Relaxed point defects in Mg2TeSe (R3m)

Each is one defect in a periodic cell, named by the atoms that it adds and removes. Nearby atoms may have rearranged, and its site needn't be the most stable one. Unless it was free, the lattice is the bulk crystal's, which may come from another functional.

Au in place of one Mg atom (AuMg23Se12Te12, charge +1), relaxed in r2SCAN+rVV10:
48
Lattice="-8.7358 2.5218 -7.1566 -2.1839 -8.8263 -7.1566 -10.9197 1.2609 7.1566" pbc="T T T"
Au -10.917 -6.298 -14.282
Se -10.992 -6.346 -11.68
Mg -10.975 -3.799 -11.011
Te -6.614 -3.811 -8.257
Te -4.232 -7.372 -8.174
Te -15.432 -3.771 -8.228
Te -10.938 -3.672 -8.223
Te -8.502 0.027 -8.17
Mg -8.814 -5.083 -7.199
Mg -13.164 -4.96 -7.201
Mg -17.575 -5.133 -7.13
Mg -4.402 -4.871 -7.067
Mg -6.42 -1.368 -7.064
Mg -15.263 -1.247 -7.146
Mg -10.823 -1.157 -7.087
Se -17.516 -5.063 -4.58
Se -8.784 -5.069 -4.63
Se -13.138 -5.001 -4.638
Se -19.694 -1.292 -4.58
Se -15.292 -1.265 -4.59
Se -4.409 -5.01 -4.528
Se -10.907 -1.256 -4.545
Se -6.545 -1.311 -4.525
Se -13.095 2.533 -4.545
Mg -10.982 -6.341 -4.062
Mg -15.278 -6.27 -3.857
Mg -6.599 -6.293 -3.857
Mg -8.751 -2.565 -3.855
Mg -17.478 -2.526 -3.887
Mg -13.105 -2.503 -3.855
Mg -15.272 1.248 -3.854
Mg -6.594 1.224 -3.853
Mg -4.339 -2.504 -3.779
Mg -10.965 1.237 -3.763
Te -11.056 -6.391 -1.22
Te -8.797 -2.65 -1.07
Te -13.12 -2.46 -1.061
Te -15.235 1.208 -1.059
Te -6.463 1.197 -1.066
Te -4.301 -2.481 -1.006
Te -10.85 1.301 -1
Mg -11.044 -3.838 0.025
Mg -8.69 -0.091 -0.044
Mg -13.021 0.041 0.074
Mg -4.232 0.036 0.07
Se -8.714 -0.051 2.519
Se -13.074 0.016 2.643
Mg -10.883 -1.272 3.3

Au in place of one Mg atom (AuMg23Se12Te12, charge +3), relaxed in r2SCAN+rVV10:
48
Lattice="-8.7358 2.5218 -7.1566 -2.1839 -8.8263 -7.1566 -10.9197 1.2609 7.1566" pbc="T T T"
Se -10.669 -6.157 -11.614
Mg -10.886 -3.575 -10.863
Te -4.583 -7.207 -8.339
Te -8.581 -0.29 -8.32
Te -15.519 -3.768 -8.215
Te -6.564 -3.736 -8.246
Te -10.95 -3.798 -8.135
Mg -13.267 -4.978 -7.23
Mg -8.693 -5.024 -7.173
Mg -10.905 -1.272 -7.101
Mg -17.5 -5.221 -7.037
Mg -4.373 -4.782 -6.995
Mg -6.366 -1.307 -7.001
Te -20.645 -4.375 -6.813
Mg -10.892 -6.294 -4.586
Se -13.084 -5.007 -4.644
Se -8.7 -5.028 -4.612
Se -15.202 -1.215 -4.61
Se -10.845 -1.241 -4.569
Se -13.024 2.566 -4.558
Se -17.446 -4.979 -4.536
Se -4.357 -4.993 -4.486
Se -19.595 -1.252 -4.527
Se -6.511 -1.262 -4.484
Mg -15.235 -6.273 -3.979
Mg -13.044 -2.482 -3.906
Mg -17.348 -2.44 -3.862
Mg -10.954 1.221 -3.861
Mg -15.206 1.286 -3.899
Mg -6.547 -6.287 -3.827
Mg -8.716 -2.534 -3.823
Mg -4.301 -2.474 -3.795
Mg -6.359 1.195 -3.696
Te -8.848 -2.747 -1.053
Te -13.12 -2.514 -1.114
Te -15.251 1.224 -1.109
Te -10.784 1.308 -1.106
Te -4.3 -2.487 -1.033
Au -0.792 -0.397 -0.956
Te -6.544 1.227 -0.964
Mg -8.728 -0.197 -0.058
Mg -12.986 0.04 -0.062
Mg -6.52 -3.764 0
Mg -11.095 -3.763 0.128
Mg -4.326 0.005 0.07
Se -13.05 0.034 2.53
Se -8.679 -0.009 2.525
Mg -10.866 -1.22 3.19

Au in place of one Mg atom (AuMg23Se12Te12, charge -1), loosely relaxed in r2SCAN+rVV10:
48
Lattice="-8.7358 2.5218 -7.1566 -2.1839 -8.8263 -7.1566 -10.9197 1.2609 7.1566" pbc="T T T"
Se -10.9 -6.293 -11.57
Mg -10.912 -3.782 -10.998
Te -4.398 -7.546 -8.229
Te -15.319 -3.789 -8.209
Te -10.943 -3.778 -8.199
Te -6.564 -3.789 -8.21
Te -8.735 -0.036 -8.232
Mg -13.123 -5.057 -7.153
Mg -8.757 -5.057 -7.152
Mg -4.37 -5.066 -7.151
Mg -17.565 -5.01 -7.182
Mg -6.574 -1.251 -7.151
Mg -15.292 -1.261 -7.147
Mg -10.891 -1.247 -7.146
Au -8.988 2.375 -6.97
Se -17.473 -5.042 -4.603
Se -13.104 -5.043 -4.589
Se -8.739 -5.046 -4.58
Se -4.369 -5.035 -4.575
Se -19.656 -1.262 -4.603
Se -15.295 -1.264 -4.577
Se -10.922 -1.266 -4.575
Se -6.546 -1.266 -4.575
Se -13.109 2.524 -4.573
Mg -10.89 1.278 -3.889
Mg -15.292 -6.296 -3.824
Mg -10.923 -6.305 -3.772
Mg -6.55 -6.3 -3.839
Mg -17.49 -2.532 -3.838
Mg -13.106 -2.529 -3.836
Mg -8.733 -2.522 -3.84
Mg -4.362 -2.518 -3.826
Mg -15.295 1.264 -3.834
Mg -6.548 1.267 -3.842
Te -13.105 -2.522 -1.052
Te -8.759 -2.543 -1.053
Te -15.29 1.261 -1.051
Te -10.941 1.253 -1.075
Te -11.055 -6.383 -1.034
Te -4.367 -2.521 -1.039
Te -6.562 1.235 -1.043
Mg -10.939 -3.881 -0.026
Mg -13.108 -0.002 0.016
Mg -8.762 -0.007 0.003
Mg -4.341 0.018 0.013
Se -13.104 0 2.58
Se -8.736 0.001 2.567
Mg -10.915 -1.268 3.33

Au in place of one Mg atom (AuMg23Se12Te12, atomic moments summing to 0.6 μB), loosely relaxed in r2SCAN+rVV10:
48
Lattice="-8.7358 2.5218 -7.1566 -2.1839 -8.8263 -7.1566 -10.9197 1.2609 7.1566" pbc="T T T"
Se -10.925 -6.308 -11.642
Mg -10.945 -3.795 -11.003
Te -4.306 -7.46 -8.218
Te -15.369 -3.774 -8.221
Te -6.59 -3.8 -8.233
Te -10.933 -3.714 -8.209
Te -8.612 -0.001 -8.221
Mg -8.785 -5.07 -7.178
Mg -13.134 -4.995 -7.176
Mg -17.545 -5.087 -7.146
Mg -4.384 -4.971 -7.119
Mg -6.495 -1.308 -7.115
Mg -15.269 -1.248 -7.146
Mg -10.845 -1.19 -7.122
Au -8.807 2.479 -7.106
Se -17.496 -5.053 -4.588
Se -8.767 -5.06 -4.604
Se -13.122 -5.018 -4.611
Se -4.389 -5.025 -4.559
Se -19.676 -1.279 -4.589
Se -15.293 -1.263 -4.584
Se -6.547 -1.288 -4.556
Se -10.909 -1.25 -4.563
Se -13.09 2.526 -4.562
Mg -10.96 -6.328 -3.926
Mg -6.573 -6.297 -3.853
Mg -17.484 -2.529 -3.861
Mg -8.742 -2.542 -3.851
Mg -15.29 -6.283 -3.844
Mg -13.101 -2.508 -3.848
Mg -4.354 -2.513 -3.81
Mg -6.574 1.246 -3.846
Mg -15.274 1.256 -3.846
Mg -10.908 1.268 -3.814
Te -11.02 -6.364 -1.117
Te -8.772 -2.596 -1.062
Te -13.113 -2.48 -1.061
Te -15.251 1.23 -1.058
Te -6.502 1.218 -1.054
Te -4.328 -2.497 -1.028
Te -10.879 1.284 -1.03
Mg -10.995 -3.828 0.01
Mg -13.052 0.026 0.047
Mg -8.709 -0.049 -0.018
Mg -4.273 0.032 0.035
Se -8.722 -0.029 2.546
Se -13.09 0.007 2.61
Mg -10.902 -1.275 3.31

Au in place of one Mg atom (AuMg23Se12Te12, charge +2, atomic moments summing to 0.6 μB), relaxed in r2SCAN+rVV10:
48
Lattice="-8.7358 2.5218 -7.1566 -2.1839 -8.8263 -7.1566 -10.9197 1.2609 7.1566" pbc="T T T"
Se -10.567 -6.101 -11.688
Mg -10.839 -3.563 -10.853
Te -4.611 -7.266 -8.314
Te -8.624 -0.324 -8.31
Te -15.55 -3.79 -8.212
Te -6.54 -3.751 -8.203
Te -10.996 -3.829 -8.125
Mg -13.303 -5.012 -7.219
Mg -8.705 -5.029 -7.193
Mg -15.29 -1.266 -7.152
Mg -10.929 -1.281 -7.135
Mg -17.605 -5.168 -7.002
Te -20.483 -4.26 -6.879
Mg -10.879 -6.286 -4.583
Se -13.078 -5.01 -4.634
Se -8.684 -5.017 -4.621
Se -15.206 -1.217 -4.598
Se -10.842 -1.226 -4.591
Se -13.021 2.565 -4.587
Se -17.381 -4.986 -4.504
Se -4.328 -5.001 -4.493
Se -19.563 -1.207 -4.499
Se -6.501 -1.238 -4.49
Mg -15.215 -6.302 -3.908
Mg -13.036 -2.475 -3.885
Mg -15.204 1.291 -3.884
Mg -10.885 1.27 -3.944
Mg -6.526 -6.288 -3.831
Mg -17.355 -2.452 -3.819
Mg -8.707 -2.514 -3.828
Mg -4.301 -2.477 -3.806
Mg -6.321 1.229 -3.686
Te -10.83 1.302 -1.161
Te -8.873 -2.758 -1.054
Te -13.084 -2.514 -1.097
Te -15.263 1.265 -1.095
Te -4.356 -2.515 -1.04
Te -6.62 1.21 -0.957
Au -0.762 -0.412 -0.927
Mg -8.799 -0.201 -0.057
Mg -13.016 0.043 -0.075
Mg -4.369 -0.001 0.026
Mg -15.252 -3.596 0.134
Mg -17.318 -0.022 0.134
Mg -11.095 -3.846 0.16
Se -13.055 0.03 2.51
Se -8.688 -0.002 2.527
Mg -10.882 -1.198 3.249
